Relaxed structures from a DFT study of a Si dangling bond (backed by three Si) near the interface of SiO2 on Si(001) (model 3)

They can include metastable forms and reference structures, such as a clean host or a free molecule. Learned potentials proposed many of the starting structures, and made any amorphous part.

A reaction's end (H7O69Si133, charge -1), relaxed in r2SCAN:
209
Lattice="10.8886 0 0 0 10.8886 0 0.5359 0.1607 30.0152" pbc="T T T"
O 8.319 2.707 0.24
O 2.838 8.185 0.167
Si 9.228 8.775 0.528
Si 4.42 4.075 0.637
Si 1.7 7.074 0.621
Si 1.285 1.3 0.734
Si 3.932 9.32 0.661
Si 7.287 1.532 0.795
Si 9.414 3.783 0.843
Si 7.347 7.356 0.844
Si 2.842 5.382 1.857
Si 2.819 0.039 1.988
Si 8.295 5.509 1.984
Si 0.113 8.176 1.972
Si 5.525 8.217 2.015
Si 8.393 10.75 1.968
Si 5.697 2.744 2.059
Si 10.899 2.603 2.188
Si 4.239 1.375 3.338
Si 1.487 4.061 3.318
Si 4.193 6.751 3.302
Si 6.978 4.149 3.417
Si 9.722 6.772 3.361
Si 1.446 9.553 3.356
Si 6.893 9.591 3.368
Si 9.57 1.227 3.484
Si 2.859 2.723 4.696
Si 0.159 5.409 4.734
Si 5.555 5.462 4.737
Si 2.832 8.145 4.662
Si 8.29 8.162 4.666
Si 8.291 2.718 4.765
Si 0.121 10.851 4.799
Si 5.562 10.912 4.752
Si 1.494 1.362 6.085
Si 6.91 1.385 6.118
Si 4.203 4.087 6.084
Si 9.679 4.057 6.101
Si 1.499 6.801 6.077
Si 6.94 6.823 6.074
Si 4.187 9.511 6.055
Si 9.627 9.487 6.104
Si 8.3 5.435 7.425
Si 11.006 8.139 7.442
Si 5.564 8.178 7.434
Si 2.839 10.874 7.431
Si 0.137 2.704 7.468
Si 5.557 2.74 7.462
Si 2.854 5.451 7.453
Si 8.283 10.888 7.453
Si 9.651 1.348 8.832
Si 4.192 1.364 8.786
Si 1.501 4.071 8.811
Si 6.943 4.089 8.811
Si 4.22 6.813 8.821
Si 9.659 6.777 8.8
Si 1.472 9.515 8.797
Si 6.909 9.541 8.811
Si 8.281 8.144 10.125
Si 2.867 2.718 10.173
Si 8.287 2.724 10.191
Si 5.594 5.448 10.176
Si 11.021 5.416 10.16
Si 2.839 8.177 10.173
Si 5.541 10.923 10.156
Si 11.016 10.866 10.18
Si 1.511 1.346 11.523
Si 6.873 1.392 11.546
Si 4.242 4.081 11.539
Si 1.497 6.765 11.517
Si 6.957 6.807 11.539
Si 9.62 9.486 11.494
Si 4.186 9.58 11.526
Si 9.672 4.08 11.55
Si 10.956 8.079 12.832
Si 5.575 8.216 12.821
Si 8.211 10.837 12.81
Si 11.054 2.702 12.868
Si 2.904 5.444 12.893
Si 8.318 5.446 12.927
Si 5.56 2.768 12.989
Si 2.846 10.918 12.953
Si 9.592 1.306 14.074
Si 1.424 9.428 14.131
Si 1.56 4.051 14.235
Si 4.275 6.885 14.21
Si 9.66 6.786 14.336
Si 6.884 9.521 14.259
Si 4.199 1.406 14.386
Si 6.965 4.153 14.351
Si 10.88 10.745 15.39
Si 8.374 2.67 15.54
Si 2.809 8.169 15.525
Si 11.099 5.387 15.6
Si 8.262 8.193 15.647
Si 5.76 5.755 15.659
Si 5.579 10.899 15.682
Si 3.045 2.97 15.764
O 1.066 0.878 16.099
Si 10.108 3.64 16.791
Si 7.263 1.147 16.934
Si 4.215 4.626 16.877
Si 1.788 6.559 16.899
Si 3.996 9.627 16.892
Si 9.402 9.756 16.914
Si 0.821 2.001 17.24
O 2.336 2.599 17.259
Si 6.909 7.133 17.257
O 3.01 5.604 17.441
O 8.344 10.904 17.451
H 3.089 10.557 17.623
O 6.748 1.992 18.236
O 5.007 4.003 18.159
H 9.713 4.011 18.163
O 1.074 7.21 18.213
O 9.989 8.996 18.248
Si 5.374 8.536 18.385
O 11.19 1.202 18.55
Si 6.309 3.404 18.892
O 7.553 4.456 18.906
O 9.558 6.434 18.951
Si 10.615 7.674 18.961
Si 7.979 6.024 19.129
O 5.983 9.819 19.24
O 4.769 7.513 19.532
Si 10.923 1.22 20.139
O 5.856 3.124 20.402
O 9.336 1.163 20.514
O 11.037 8.11 20.46
O 0.682 2.586 20.678
O 7.714 6.322 20.718
Si 5.657 10.394 20.726
O 0.708 10.756 20.743
O 4.679 0.788 20.772
O 3.268 2.953 21.02
Si 4.562 7.66 21.139
Si 4.731 2.338 21.248
O 1.597 4.953 21.396
Si 10.946 9.423 21.404
O 7.049 10.868 21.369
O 3.036 7.257 21.483
O 4.92 9.195 21.541
Si 8.603 0.239 21.641
Si 1.792 3.336 21.572
O 9.369 9.702 21.668
O 5.518 6.674 21.98
Si 7.017 6.11 22.175
Si 2.332 6.063 22.32
O 6.997 4.551 22.635
O 5.225 2.517 22.781
O 0.819 9.158 22.793
O 8.739 0.961 23.068
O 1.531 2.818 23.075
O 3.479 5.242 23.111
O 1.334 6.677 23.423
O 7.722 6.97 23.351
Si 6.218 3.503 23.61
H 1.962 3.237 23.828
Si 0.678 8.051 23.964
O 10.023 7.758 24.242
Si 8.093 1.206 24.525
O 7.221 2.57 24.461
O 5.352 4.378 24.66
Si 3.927 5.128 24.654
Si 8.589 7.226 24.699
O 7.177 10.808 24.938
O 2.76 4.218 25.314
O 4.045 6.589 25.316
O 1.381 8.581 25.294
O 9.33 1.425 25.536
O 8.731 5.824 25.505
O 7.961 8.375 25.658
O 5.444 8.821 25.739
H 2.835 10.573 25.848
Si 6.885 9.556 25.943
O 0.777 2.694 26.091
Si 4.546 7.652 26.439
Si 2.145 9.426 26.449
Si 10.185 2.255 26.625
Si 2.046 3.553 26.609
O 9.378 3.625 26.948
Si 8.999 5.204 26.984
O 3.253 8.393 27.075
O 3.136 2.598 27.315
O 5.329 4.113 27.411
O 6.939 10.165 27.443
O 5.401 6.795 27.523
O 1.076 9.964 27.532
O 1.621 4.73 27.605
O 10.236 6.032 27.647
O 5.364 1.4 27.72
O 7.628 5.366 27.819
O 10.419 1.258 27.874
Si 4.586 2.787 28.007
Si 6.043 5.415 28.101
Si 6.159 0.218 28.514
Si 0.599 5.535 28.57
Si 11.033 10.806 28.57
O 9.856 9.884 29.151
O 1.514 6.669 29.263
O 5.119 10.173 29.333
H 7.548 7.256 29.44
O 7.197 0.963 29.481
O 4.436 3.077 29.592
O 10.88 4.491 29.632
O 5.772 5.315 29.698
O 1.052 0.343 29.831
H 2.359 2.455 29.814
H 10.153 7.639 29.784

A reaction's end (H7O69Si133, charge -1), relaxed in r2SCAN:
209
Lattice="10.8886 0 0 0 10.8886 0 0.5359 0.1607 30.0152" pbc="T T T"
O 2.818 8.178 0.179
O 8.326 2.687 0.283
Si 7.428 7.308 0.549
Si 1.664 7.088 0.644
Si 4.41 4.076 0.667
Si 3.964 9.28 0.66
Si 1.318 1.325 0.792
Si 7.262 1.538 0.814
Si 9.095 9.025 0.784
Si 9.411 3.784 0.89
Si 2.829 5.391 1.877
Si 5.659 8.149 1.905
Si 2.854 0.018 2.003
Si 8.288 5.572 1.953
Si 0.088 8.191 1.996
Si 5.695 2.757 2.097
Si 8.309 10.812 2.126
Si 10.917 2.619 2.234
Si 4.253 6.766 3.26
Si 4.243 1.372 3.366
Si 1.496 4.078 3.361
Si 7.014 4.173 3.413
Si 9.713 6.76 3.384
Si 1.464 9.549 3.366
Si 6.832 9.533 3.407
Si 9.619 1.246 3.554
Si 2.871 8.141 4.648
Si 2.866 2.726 4.722
Si 5.568 5.46 4.735
Si 8.284 8.149 4.687
Si 5.554 0.027 4.787
Si 8.298 2.732 4.787
Si 0.176 5.433 4.765
Si 0.151 10.83 4.838
Si 1.508 1.36 6.114
Si 6.922 1.385 6.139
Si 4.221 4.088 6.098
Si 9.694 4.068 6.122
Si 1.538 6.808 6.089
Si 6.94 6.814 6.095
Si 4.187 9.508 6.081
Si 9.63 9.474 6.123
Si 8.305 5.433 7.448
Si 0.146 2.704 7.488
Si 5.569 2.74 7.481
Si 2.874 5.449 7.471
Si 0.136 8.134 7.454
Si 5.57 8.173 7.455
Si 2.847 10.869 7.461
Si 8.294 10.885 7.47
Si 4.204 1.362 8.806
Si 1.513 4.071 8.828
Si 6.95 4.087 8.834
Si 4.231 6.809 8.845
Si 9.672 6.775 8.815
Si 1.475 9.513 8.821
Si 6.918 9.537 8.829
Si 9.658 1.346 8.851
Si 8.292 8.141 10.143
Si 2.875 2.715 10.192
Si 8.292 2.719 10.211
Si 5.603 5.445 10.2
Si 11.028 5.411 10.177
Si 2.843 8.172 10.193
Si 5.55 10.918 10.176
Si 11.02 10.864 10.202
Si 1.517 1.343 11.542
Si 1.501 6.76 11.538
Si 9.625 9.483 11.517
Si 4.191 9.575 11.543
Si 6.88 1.385 11.568
Si 4.248 4.076 11.559
Si 9.678 4.075 11.568
Si 6.966 6.804 11.559
Si 5.578 8.209 12.838
Si 8.216 10.831 12.835
Si 11.057 2.695 12.887
Si 2.907 5.438 12.913
Si 8.323 5.439 12.945
Si 10.96 8.074 12.854
Si 5.564 2.76 13.009
Si 2.85 10.911 12.971
Si 9.597 1.301 14.1
Si 4.276 6.879 14.227
Si 1.428 9.423 14.152
Si 1.561 4.043 14.252
Si 6.885 9.512 14.278
Si 4.201 1.397 14.406
Si 6.968 4.145 14.369
Si 9.662 6.778 14.356
Si 10.881 10.735 15.415
Si 2.81 8.162 15.547
Si 8.373 2.662 15.565
Si 11.1 5.378 15.618
Si 5.758 5.744 15.673
Si 8.257 8.179 15.666
Si 5.579 10.887 15.702
Si 3.043 2.96 15.781
O 1.064 0.857 16.14
Si 10.11 3.632 16.811
Si 4.212 4.615 16.89
Si 1.787 6.549 16.918
Si 3.999 9.615 16.917
Si 9.398 9.74 16.932
Si 7.261 1.131 16.954
Si 0.821 1.994 17.268
O 2.336 2.592 17.277
Si 6.902 7.116 17.275
O 3.011 5.596 17.457
O 8.344 10.891 17.47
H 3.094 10.547 17.647
O 5.002 3.986 18.169
H 9.723 4.007 18.183
O 1.069 7.192 18.233
O 6.734 1.965 18.259
O 9.986 8.979 18.265
Si 5.369 8.517 18.414
O 11.192 1.214 18.589
Si 6.297 3.38 18.908
O 7.548 4.424 18.911
O 9.549 6.415 18.966
Si 10.608 7.655 18.978
Si 7.971 5.993 19.131
O 5.982 9.796 19.271
O 4.755 7.498 19.56
Si 10.908 1.215 20.175
O 5.831 3.106 20.416
O 9.317 1.153 20.534
O 11.028 8.091 20.479
O 0.658 2.574 20.741
O 7.69 6.283 20.717
O 4.653 0.769 20.78
Si 5.641 10.38 20.751
O 0.685 10.742 20.767
O 3.246 2.942 21.054
Si 4.553 7.643 21.169
Si 4.709 2.317 21.265
Si 10.92 9.405 21.419
O 7.025 10.873 21.399
O 1.573 4.942 21.464
O 3.029 7.237 21.523
Si 1.777 3.323 21.626
O 4.909 9.179 21.569
Si 8.585 0.224 21.658
O 9.337 9.678 21.661
O 5.513 6.658 22.007
Si 7.005 6.066 22.176
Si 2.32 6.056 22.375
O 6.966 4.509 22.637
O 5.208 2.478 22.799
O 0.778 9.148 22.817
O 8.747 0.926 23.092
O 1.533 2.797 23.13
O 3.465 5.225 23.16
O 7.757 6.898 23.336
O 1.341 6.691 23.485
Si 6.201 3.465 23.626
H 1.969 3.219 23.879
Si 0.657 8.061 24.006
O 10.007 7.748 24.298
Si 8.091 1.179 24.543
O 7.22 2.543 24.469
O 5.338 4.331 24.686
Si 3.919 5.094 24.699
Si 8.568 7.181 24.709
O 7.16 10.789 24.946
O 1.344 8.641 25.328
O 2.748 4.183 25.361
O 4.05 6.554 25.359
O 8.73 5.793 25.538
O 9.328 1.395 25.558
O 7.841 8.314 25.603
O 5.37 8.848 25.777
Si 6.839 9.537 25.942
H 2.888 10.554 25.889
O 0.762 2.67 26.204
Si 4.522 7.639 26.473
Si 2.157 9.434 26.49
Si 10.156 2.209 26.684
Si 2.05 3.53 26.673
H 10.105 8.581 26.716
O 9.331 3.574 26.989
Si 8.973 5.16 27.017
O 3.209 8.344 27.107
O 3.146 2.571 27.365
O 5.298 4.136 27.443
H 9.759 8.481 27.36
O 6.943 10.149 27.444
O 5.397 6.813 27.561
O 1.15 10.015 27.608
O 5.414 1.418 27.744
O 1.667 4.735 27.664
O 10.219 5.956 27.698
O 7.606 5.346 27.845
O 10.346 1.182 27.921
Si 4.603 2.785 28.039
Si 6.029 5.431 28.139
Si 6.168 0.197 28.524
Si 0.59 5.487 28.612
Si 11.056 10.79 28.643
O 1.379 6.702 29.328
O 9.969 9.772 29.268
O 5.093 10.171 29.317
O 7.221 0.898 29.52
O 4.467 3.056 29.628
O 10.908 4.417 29.664
O 5.75 5.324 29.733
O 1.022 0.405 29.904
H 2.386 2.479 29.869

A reaction's end (H7O69Si133, charge -1), relaxed in HSE06:
209
Lattice="10.8886 0 0 0 10.8886 0 0.5359 0.1607 30.0152" pbc="T T T"
O 2.623 8.27 0.178
O 8.331 2.696 0.311
Si 4.118 9.03 0.294
Si 4.414 4.127 0.622
Si 1.603 7.099 0.644
Si 1.387 1.212 0.779
Si 7.243 1.555 0.785
Si 9.164 9.09 0.8
Si 9.469 3.741 0.877
Si 7.488 7.362 0.86
Si 2.837 5.428 1.858
Si 2.959 10.748 1.886
Si 8.363 5.492 2.013
Si 0.086 8.195 2.046
Si 5.614 8.243 1.997
Si 5.658 2.757 2.06
Si 8.296 10.84 2.12
Si 0.102 2.577 2.186
Si 4.191 1.337 3.295
Si 1.511 4.084 3.33
Si 4.246 6.775 3.274
Si 1.508 9.576 3.342
Si 6.983 4.143 3.405
Si 9.713 6.783 3.434
Si 9.647 1.262 3.526
Si 6.864 9.568 3.465
Si 2.861 8.146 4.646
Si 2.876 2.722 4.686
Si 5.564 5.46 4.726
Si 8.289 8.167 4.736
Si 5.53 0.06 4.77
Si 8.3 2.727 4.765
Si 0.185 5.424 4.756
Si 0.165 10.829 4.81
Si 1.51 1.371 6.085
Si 6.924 1.387 6.12
Si 4.22 4.08 6.077
Si 9.69 4.067 6.102
Si 1.541 6.808 6.08
Si 6.929 6.813 6.096
Si 4.186 9.516 6.062
Si 9.655 9.493 6.128
Si 8.307 5.434 7.43
Si 0.149 8.137 7.445
Si 5.561 8.182 7.441
Si 2.846 10.88 7.436
Si 0.147 2.706 7.464
Si 5.574 2.745 7.46
Si 2.877 5.445 7.451
Si 8.296 10.892 7.455
Si 4.206 1.367 8.78
Si 9.658 1.355 8.83
Si 1.512 4.074 8.804
Si 6.952 4.091 8.814
Si 4.224 6.815 8.825
Si 9.675 6.78 8.792
Si 1.483 9.521 8.801
Si 6.917 9.543 8.807
Si 8.292 8.146 10.113
Si 5.55 10.926 10.15
Si 2.876 2.72 10.162
Si 8.293 2.726 10.189
Si 11.031 5.419 10.151
Si 5.602 5.453 10.171
Si 2.844 8.18 10.173
Si 11.021 10.87 10.173
Si 1.52 1.349 11.508
Si 6.879 1.393 11.54
Si 4.247 4.084 11.526
Si 9.678 4.085 11.537
Si 1.501 6.769 11.512
Si 6.965 6.812 11.526
Si 9.626 9.49 11.483
Si 4.192 9.585 11.515
Si 11.06 2.705 12.845
Si 10.958 8.085 12.822
Si 5.579 8.219 12.803
Si 8.216 10.835 12.798
Si 2.91 5.446 12.879
Si 8.322 5.45 12.908
Si 2.851 10.921 12.937
Si 5.562 2.771 12.975
Si 9.601 1.31 14.051
Si 1.429 9.435 14.118
Si 1.56 4.052 14.209
Si 4.279 6.889 14.191
Si 6.883 9.52 14.242
Si 6.965 4.16 14.328
Si 9.656 6.79 14.318
Si 4.199 1.408 14.369
Si 10.876 10.748 15.372
Si 8.376 2.672 15.504
Si 2.813 8.171 15.507
Si 11.101 5.389 15.565
Si 5.76 5.758 15.639
Si 8.244 8.182 15.631
Si 3.035 2.97 15.741
Si 5.58 10.9 15.66
O 1.046 0.862 16.118
Si 10.104 3.647 16.751
Si 4.208 4.627 16.844
Si 7.265 1.153 16.901
Si 1.783 6.558 16.871
Si 4.004 9.627 16.873
Si 9.387 9.75 16.878
Si 0.811 2.01 17.231
O 2.325 2.603 17.229
Si 6.899 7.126 17.253
O 3.006 5.605 17.405
O 8.341 10.907 17.41
H 3.096 10.558 17.595
O 5.011 4.008 18.118
H 9.688 4.037 18.11
O 6.75 2.006 18.195
O 1.055 7.198 18.18
O 9.983 8.987 18.202
Si 5.365 8.535 18.379
O 11.185 1.253 18.563
Si 6.299 3.405 18.866
O 7.541 4.456 18.906
O 9.544 6.442 18.947
Si 10.605 7.676 18.932
Si 7.971 6.02 19.131
O 5.972 9.814 19.234
O 4.757 7.52 19.527
Si 10.906 1.242 20.148
O 5.819 3.113 20.363
O 11.036 8.132 20.421
O 9.318 1.177 20.509
O 0.654 2.597 20.716
O 7.712 6.312 20.721
Si 5.641 10.395 20.715
O 0.685 10.771 20.738
O 4.655 0.781 20.75
O 3.242 2.944 21.028
Si 4.557 7.664 21.134
Si 4.708 2.329 21.226
O 1.583 4.956 21.417
Si 10.92 9.431 21.377
O 7.029 10.88 21.354
O 3.037 7.249 21.482
O 4.907 9.199 21.533
Si 8.584 0.241 21.622
Si 1.777 3.34 21.595
O 9.339 9.7 21.617
O 5.523 6.691 21.974
Si 7.012 6.109 22.176
Si 2.323 6.071 22.328
O 6.966 4.55 22.629
O 5.222 2.501 22.749
O 0.762 9.16 22.777
O 8.737 0.936 23.058
O 1.527 2.826 23.098
O 3.459 5.241 23.12
O 1.332 6.705 23.424
O 7.726 6.947 23.361
Si 6.198 3.486 23.591
H 1.953 3.254 23.846
Si 0.654 8.068 23.962
O 10.013 7.743 24.274
O 7.218 2.56 24.426
Si 8.094 1.203 24.51
O 5.314 4.33 24.647
Si 3.908 5.111 24.659
Si 8.574 7.217 24.718
O 7.185 10.81 24.936
O 2.725 4.218 25.323
O 4.047 6.577 25.297
O 1.358 8.633 25.276
O 9.333 1.435 25.514
O 8.715 5.817 25.531
O 7.933 8.373 25.661
O 5.423 8.843 25.688
Si 6.863 9.565 25.935
H 2.826 10.597 25.873
O 0.763 2.679 26.184
Si 4.548 7.663 26.394
Si 2.141 9.434 26.448
Si 2.038 3.561 26.637
Si 10.159 2.216 26.658
O 9.349 3.59 26.972
Si 8.968 5.169 26.999
O 3.248 8.383 27.035
O 3.143 2.616 27.327
O 5.26 4.215 27.386
O 5.449 6.832 27.448
O 6.877 10.185 27.433
O 5.49 1.56 27.646
O 1.633 4.766 27.617
O 1.088 9.944 27.56
O 10.19 5.994 27.689
O 7.609 5.341 27.838
O 10.344 1.154 27.867
Si 4.6 2.858 27.985
Si 6.026 5.467 28.091
Si 6.148 0.319 28.473
Si 0.561 5.491 28.585
Si 11.042 10.76 28.605
O 9.957 9.732 29.239
O 1.317 6.685 29.345
O 4.977 10.508 29.316
O 7.263 0.958 29.45
H 7.722 7.282 29.445
H 5.351 8.208 29.418
O 4.456 3.132 29.57
O 10.883 4.396 29.61
O 5.757 5.376 29.689
O 0.99 0.379 29.872
H 2.46 2.362 29.854

A reaction's end (H7O69Si133, charge -1), relaxed in HSE06:
209
Lattice="10.8886 0 0 0 10.8886 0 0.5359 0.1607 30.0152" pbc="T T T"
O 2.812 8.235 0.214
O 8.344 2.719 0.286
Si 4.414 4.114 0.594
Si 7.468 7.311 0.627
Si 1.68 7.118 0.652
Si 3.976 9.312 0.718
Si 1.33 1.282 0.767
Si 7.273 1.569 0.785
Si 9.115 9.042 0.782
Si 9.432 3.806 0.894
Si 2.857 5.418 1.862
Si 5.683 8.17 1.95
Si 2.841 0.016 2.047
Si 5.691 2.789 2.049
Si 8.317 5.57 1.998
Si 0.095 8.205 2.002
Si 8.313 10.835 2.102
Si 0.054 2.612 2.201
Si 1.514 4.088 3.333
Si 4.263 6.78 3.269
Si 4.249 1.404 3.35
Si 7.003 4.176 3.408
Si 9.732 6.781 3.4
Si 1.456 9.551 3.392
Si 6.858 9.562 3.416
Si 9.627 1.264 3.533
Si 2.875 2.748 4.71
Si 5.572 5.471 4.734
Si 2.876 8.148 4.653
Si 8.298 8.171 4.689
Si 5.562 0.057 4.773
Si 8.3 2.742 4.77
Si 0.199 5.44 4.753
Si 0.142 10.847 4.836
Si 1.513 1.379 6.097
Si 6.93 1.401 6.13
Si 4.225 4.104 6.093
Si 9.7 4.082 6.099
Si 1.549 6.814 6.089
Si 6.947 6.831 6.084
Si 4.196 9.529 6.064
Si 9.634 9.491 6.127
Si 8.313 5.447 7.427
Si 0.145 8.145 7.442
Si 5.574 8.191 7.437
Si 2.85 10.885 7.441
Si 0.148 2.719 7.469
Si 5.575 2.755 7.467
Si 2.881 5.461 7.468
Si 8.295 10.9 7.463
Si 4.207 1.376 8.785
Si 9.661 1.363 8.833
Si 1.513 4.083 8.811
Si 6.956 4.104 8.814
Si 4.236 6.828 8.83
Si 9.676 6.788 8.795
Si 1.482 9.527 8.801
Si 6.918 9.552 8.814
Si 8.294 8.153 10.119
Si 2.876 2.727 10.168
Si 8.294 2.733 10.191
Si 11.03 5.426 10.156
Si 5.607 5.461 10.177
Si 2.846 8.187 10.175
Si 5.549 10.933 10.155
Si 11.023 10.877 10.176
Si 1.52 1.355 11.514
Si 6.878 1.4 11.544
Si 4.249 4.091 11.53
Si 9.677 4.091 11.542
Si 1.503 6.774 11.515
Si 6.967 6.82 11.534
Si 9.627 9.497 11.488
Si 4.19 9.592 11.521
Si 10.959 8.09 12.825
Si 5.576 8.223 12.808
Si 8.213 10.839 12.802
Si 11.057 2.708 12.851
Si 2.909 5.449 12.884
Si 8.321 5.454 12.914
Si 2.849 10.926 12.944
Si 5.559 2.775 12.98
Si 9.597 1.313 14.055
Si 1.428 9.438 14.123
Si 1.559 4.054 14.215
Si 4.276 6.893 14.196
Si 6.88 9.524 14.247
Si 6.962 4.162 14.332
Si 9.657 6.795 14.321
Si 4.195 1.412 14.377
Si 10.871 10.749 15.375
Si 8.37 2.674 15.51
Si 2.81 8.174 15.513
Si 11.098 5.391 15.569
Si 5.754 5.757 15.644
Si 8.243 8.184 15.635
Si 5.576 10.901 15.666
Si 3.027 2.969 15.753
O 1.042 0.868 16.115
Si 10.098 3.652 16.755
Si 7.259 1.154 16.907
Si 4.201 4.628 16.851
Si 1.778 6.56 16.877
Si 4.003 9.625 16.881
Si 9.383 9.751 16.884
Si 0.797 2.009 17.233
O 2.313 2.602 17.241
Si 6.899 7.122 17.256
O 3.001 5.609 17.412
O 8.335 10.907 17.416
H 3.097 10.556 17.607
O 5.004 4.01 18.126
H 9.682 4.044 18.114
O 6.743 2.005 18.202
O 1.047 7.198 18.184
O 9.974 8.985 18.21
Si 5.368 8.529 18.384
O 11.151 1.237 18.551
Si 6.288 3.401 18.876
O 7.531 4.451 18.923
Si 10.596 7.673 18.937
O 9.536 6.437 18.954
Si 7.964 6.015 19.14
O 5.969 9.807 19.244
O 4.769 7.504 19.529
Si 10.884 1.227 20.139
O 5.799 3.104 20.369
O 11.024 8.125 20.427
O 9.303 1.161 20.526
O 0.635 2.585 20.691
O 7.706 6.311 20.731
Si 5.636 10.378 20.728
O 0.676 10.762 20.727
O 4.652 0.766 20.767
O 3.22 2.917 21.034
Si 4.556 7.644 21.134
Si 4.692 2.317 21.234
O 1.553 4.946 21.363
Si 10.922 9.425 21.382
O 7.024 10.852 21.375
O 3.031 7.228 21.462
O 4.9 9.178 21.538
Si 8.576 0.227 21.647
Si 1.75 3.333 21.574
O 9.347 9.695 21.651
O 5.513 6.668 21.984
Si 7.007 6.094 22.185
Si 2.299 6.047 22.285
O 6.968 4.532 22.629
O 5.207 2.496 22.757
O 0.792 9.154 22.77
O 8.71 0.928 23.083
O 1.47 2.839 23.08
O 3.417 5.173 23.06
O 1.32 6.681 23.392
O 7.713 6.926 23.379
Si 6.185 3.482 23.596
H 1.899 3.258 23.83
Si 0.66 8.05 23.942
O 10.01 7.75 24.231
O 7.187 2.552 24.449
Si 8.084 1.206 24.54
O 5.296 4.354 24.628
Si 3.88 5.117 24.597
Si 8.59 7.207 24.716
O 7.195 10.811 25.004
O 3.998 6.626 25.138
O 2.721 4.252 25.331
O 1.356 8.593 25.271
O 9.332 1.467 25.523
O 8.772 5.816 25.533
O 7.958 8.36 25.669
O 5.447 8.808 25.69
H 2.834 10.553 25.858
Si 6.879 9.536 25.966
O 0.781 2.693 26.175
Si 4.534 7.611 26.309
Si 2.147 9.393 26.437
Si 2.054 3.571 26.641
Si 10.182 2.229 26.662
O 9.39 3.607 27.005
Si 9.018 5.19 27.013
O 3.261 8.334 27.008
O 3.161 2.612 27.306
O 5.379 6.644 27.286
O 5.416 4.029 27.374
O 6.876 10.105 27.486
O 1.106 9.911 27.557
O 5.382 1.382 27.713
O 1.661 4.747 27.659
O 10.247 6.016 27.69
O 7.645 5.37 27.829
O 10.38 1.151 27.855
Si 4.614 2.767 27.995
Si 6.053 5.375 28.029
Si 6.155 0.221 28.544
Si 0.608 5.526 28.61
Si 11.066 10.751 28.595
H 5.412 8.035 29.022
O 9.975 9.755 29.246
O 1.421 6.722 29.324
H 6.117 7.982 29.265
O 5.066 10.334 29.44
O 7.251 0.961 29.464
O 4.453 3.091 29.571
O 5.712 5.351 29.615
O 10.907 4.481 29.671
O 1.063 0.384 29.827
H 2.449 2.431 29.874
